Relaxed crystal structures

Lu2YN3 (P-3m1), relaxed in r2SCAN:
{"group": "P-3m1", "cell": {"a": 3.387, "c": 8.298}, "sites": [["Y", "1a", 0, 0, 0], ["Lu", "2d", "1/3", "2/3", 0.336], ["N", "2d", "1/3", "2/3", 0.8277], ["N", "1b", 0, 0, 0.5]]}

Nd2AlN3 (C2/c), relaxed in r2SCAN:
{"group": "C2/c", "cell": {"a": 5.57, "b": 10.709, "c": 11.749, "beta": 86.74}, "sites": [["Nd", "8f", 0.7435, 0.7078, 0.1494], ["Nd", "8f", 0.7428, 0.3936, 0.0753], ["Al", "8f", 0.7347, 0.0016, 0.1645], ["N", "8f", 0.6778, 0.1742, 0.1308], ["N", "8f", 0.7767, 0.9013, 0.0322], ["N", "4e", 0, 0.0042, 0.25], ["N", "4e", 0, 0.4096, 0.25]]}

Yb2TaN3 (C2/c), relaxed in r2SCAN:
{"group": "C2/c", "cell": {"a": 5.777, "b": 10.516, "c": 11.793, "beta": 85.51}, "sites": [["Yb", "8f", 0.7327, 0.702, 0.1365], ["Yb", "8f", 0.7123, 0.3817, 0.0801], ["Ta", "8f", 0.7206, 0.0015, 0.1639], ["N", "8f", 0.6376, 0.1684, 0.1112], ["N", "8f", 0.8134, 0.8996, 0.0349], ["N", "4e", 0, 0.0202, 0.25], ["N", "4e", 0, 0.3767, 0.25]]}

La2BN3 (P21/c), relaxed in r2SCAN:
{"group": "P2_1/c", "cell": {"a": 5.578, "b": 8.841, "c": 7.14, "beta": 98.06}, "sites": [["La", "4e", 0.2539, 0.3111, 0.0231], ["La", "4e", 0.7493, 0.0901, 0.848], ["B", "4e", 0.7635, 0.0748, 0.2408], ["N", "4e", 0.7198, 0.9333, 0.1297], ["N", "4e", 0.984, 0.1589, 0.2185], ["N", "4e", 0.5868, 0.1237, 0.3606]]}

La2AlN3 (C2/c), relaxed in r2SCANh:
{"group": "C2/c", "cell": {"a": 5.659, "b": 10.842, "c": 11.952, "beta": 87.16}, "sites": [["La", "8f", 0.7439, 0.706, 0.1498], ["La", "8f", 0.7436, 0.3947, 0.0751], ["Al", "8f", 0.7364, 0.0007, 0.1652], ["N", "8f", 0.6785, 0.1715, 0.1311], ["N", "8f", 0.7782, 0.9016, 0.0342], ["N", "4e", 0, 0.0003, 0.25], ["N", "4e", 0, 0.4147, 0.25]]}

Ce2AlN3 (C2/c), relaxed in r2SCAN:
{"group": "C2/c", "cell": {"a": 5.566, "b": 10.709, "c": 11.82, "beta": 86.68}, "sites": [["Ce", "8f", 0.7381, 0.7047, 0.1482], ["Ce", "8f", 0.7384, 0.3933, 0.0737], ["Al", "8f", 0.7338, 0, 0.1651], ["N", "8f", 0.6763, 0.172, 0.1294], ["N", "8f", 0.7834, 0.9003, 0.0326], ["N", "4e", 0, 0.0039, 0.25], ["N", "4e", 0, 0.4074, 0.25]]}
